Relaxed crystal structures

Ba2NiAs2 (Ibam), relaxed in r2SCAN:
{"group": "Ibam", "cell": {"a": 6.815, "b": 13.436, "c": 6.359}, "sites": [["Ba", "8j", 0.1913, 0.3595, 0], ["Ni", "4a", 0, 0, 0.25], ["As", "8j", 0.1829, 0.0986, 0]]}

Ba2Cr3NiAs4 (C2/m), relaxed in r2SCAN:
{"group": "C2/m", "cell": {"a": 11.628, "b": 11.705, "c": 7.074, "beta": 114.16}, "sites": [["Ba", "2c", 0, 0, 0.5], ["Ba", "2d", 0, 0.5, 0.5], ["Ba", "4f", 0.25, 0.25, 0.5], ["Ni", "4g", 0, 0.1264, 0], ["Cr", "4g", 0, 0.3737, 0], ["Cr", "8j", 0.2473, 0.1246, -0.0021], ["As", "4i", 0.1669, 0, 0.2013], ["As", "4i", 0.6802, 0, 0.2204], ["As", "8j", 0.9309, 0.2461, 0.2118]]}

Sr2Cr3NiAs4 (C2/m), relaxed in r2SCAN:
{"group": "C2/m", "cell": {"a": 11.462, "b": 11.517, "c": 6.75, "beta": 114.9}, "sites": [["Sr", "2c", 0, 0, 0.5], ["Sr", "2d", 0, 0.5, 0.5], ["Sr", "4f", 0.25, 0.25, 0.5], ["Ni", "4g", 0, 0.1253, 0], ["Cr", "4g", 0, 0.3756, 0], ["Cr", "8j", 0.2488, 0.1247, -0.0021], ["As", "4i", 0.1722, 0, 0.2167], ["As", "4i", 0.6855, 0, 0.2408], ["As", "8j", 0.9348, 0.2463, 0.2273]]}

Sr2Mn3NiAs4 (C2/m), relaxed in r2SCAN:
{"group": "C2/m", "cell": {"a": 14.455, "b": 8.375, "c": 10.204, "beta": 134.61}, "sites": [["Sr", "2c", 0, 0, 0.5], ["Sr", "2d", 0, 0.5, 0.5], ["Sr", "4f", 0.25, 0.25, 0.5], ["Ni", "4i", 0.149, 0, 0.1242], ["Mn", "4i", 0.6441, 0, 0.1182], ["Mn", "8j", 0.3928, 0.255, 0.1153], ["As", "4i", 0.0285, 0, 0.2032], ["As", "4i", 0.5299, 0, 0.2261], ["As", "8j", 0.2786, 0.245, 0.2259]]}

Ba2Cr3NiAs4 (P-1), relaxed in r2SCAN:
{"group": "P-1", "cell": {"a": 8.299, "b": 9.355, "c": 7.157, "alpha": 82.63, "beta": 106.62, "gamma": 62.47}, "sites": [["Ba", "1b", 0, 0, 0.5], ["Ba", "1f", 0.5, 0, 0.5], ["Ba", "2i", 0.2472, 0.5059, 0.4931], ["Ni", "2i", 0.0712, 0.1352, -0.0013], ["Cr", "2i", 0.1872, 0.3745, -0.0042], ["Cr", "2i", 0.3029, 0.6337, 0.0032], ["Cr", "2i", 0.4302, 0.8799, 0.0065], ["As", "2i", 0.2391, 0.8408, 0.1986], ["As", "2i", 0.0234, 0.3156, 0.2133], ["As", "2i", 0.7712, 0.8203, 0.2175], ["As", "2i", 0.5204, 0.3209, 0.2135]]}

Cr4NiAs5 (C2), relaxed in r2SCAN:
{"group": "C2", "cell": {"a": 18.087, "b": 6.305, "c": 6.74, "beta": 122.57}, "sites": [["Ni", "4c", 0.0474, 0, 0.2449], ["Cr", "4c", 0.2495, 0.0007, 0.257], ["Cr", "4c", 0.4498, 0.0006, 0.2443], ["Cr", "4c", 0.6516, 0.0042, 0.2467], ["Cr", "4c", 0.8516, 0.0008, 0.2599], ["As", "2a", 0, 0.3192, 0], ["As", "4c", 0.201, 0.3333, -0.0054], ["As", "4c", 0.4026, 0.3409, 0.0018], ["As", "4c", 0.0984, 0.6709, 0.4923], ["As", "4c", 0.306, 0.6702, 0.5118], ["As", "2b", 0, 0.1669, 0.5]]}

Ba4Cr3Ni5As8 (C2), relaxed in r2SCAN:
{"group": "C2", "cell": {"a": 11.295, "b": 11.293, "c": 7.104, "beta": 113.41}, "sites": [["Ba", "2b", 0, 0.878, 0.5], ["Ba", "2b", 0, 0.375, 0.5], ["Ba", "4c", 0.2465, 0.1238, 0.4935], ["Ni", "2a", 0, -0.0002, 0], ["Ni", "2a", 0, 0.25, 0], ["Ni", "2a", 0, 0.7506, 0], ["Ni", "4c", 0.2498, 0.0002, 0.0008], ["Cr", "2a", 0, 0.5008, 0], ["Cr", "4c", 0.2486, 0.2502, -0.0071], ["As", "4c", 0.1752, 0.8759, 0.2058], ["As", "4c", 0.9269, 0.1242, 0.2041], ["As", "4c", 0.6783, 0.8735, 0.2054], ["As", "4c", 0.9251, 0.6274, 0.2071]]}
